Trigonal CaZrSeO6 from first principles

This crystal was derived from CaZrTeO6 (P312; itself a constructed crystal) by replacing Te by Se.

How was it computed?
We optimised the atoms and lattice with plane-wave r2SCAN in VASP, keeping the symmetry. For comparison we relaxed it with the hybrid HSE06 (VASP), PBEsol (VASP) and the machine-learned potential PET-OMat-S.

Computing times, on virtual CPUs of a shared Intel Xeon server
Method | k-points | One run
r2SCAN (VASP) | 5×5×5 | not given
PBEsol (VASP) | 5×5×5 | not given
MS2 (GPAW) | 5×5×5 | 8 min on 2 CPUs
DD-r2SCANH (VASP) | 3×3×3 | not given
HSE06 (VASP) | 3×3×3 | not given
PET-OMat-S | n/a | under 1 s on 1 CPU
One run is the wall time to compute the 9-atom cell from scratch, at fixed geometry with those k-points, plus any analysis of its bands, orbitals and charges, which differs between methods. One run of DD-r2SCANH (VASP) leaves out the run for its permittivity. Semilocal runs correct the energies, forces and stresses of HSE06 (VASP) for a coarse k-mesh, and a single run's time leaves them out.

The HSE06 k-mesh is coarse, which can put its gap about 0.05 eV off.

Where are the atoms?
The crystal is trigonal, P312 (No. 149), with a = 5.219 Å, c = 4.932 Å. Its sites are O 6l (0.6504, 0.0407, 0.291); Ca 1a (0, 0, 0); Zr 1d (1/3, 2/3, 1/2); Se 1f (2/3, 1/3, 1/2). Ca has 6 O at 2.41 Å; Zr has 6 O at 2.09 Å; Se has 6 O at 1.81 Å.

What is known of its stability?
At 0 K, PBEsol finds no imaginary vibration at the zone centre.

What does the calculation predict?
Property | r2SCAN | HSE06 | PBEsol | PET-OMat-S
Band gap (eV) | 2.56 | 3.94 | 1.97 | n/a
Formation energy (eV/atom) | −2.291 | −2.170 | −2.187 | n/a
Volume per atom (Å³) | 12.93 | 12.90 | 12.85 | 13.33
Mean static permittivity | n/a | n/a | 16.4 | n/a
Bulk modulus (GPa) | 110 | n/a | 105 | 96
Harmonic-mean electron mass (m_e) | 0.574 | 0.565 | 0.548 | n/a
Mean electronic permittivity | n/a | n/a | 4.08 | n/a
Shear modulus (GPa) | 52 | n/a | 48 | 46
Debye temperature from elasticity (K) | 487 | n/a | 469 | 462
Highest TO phonon at Γ (cm⁻¹) | n/a | n/a | 673 | 657

In r2SCAN the gap is indirect; the valence edge is mainly O p; the conduction edge is mainly O p, Zr d and Se s.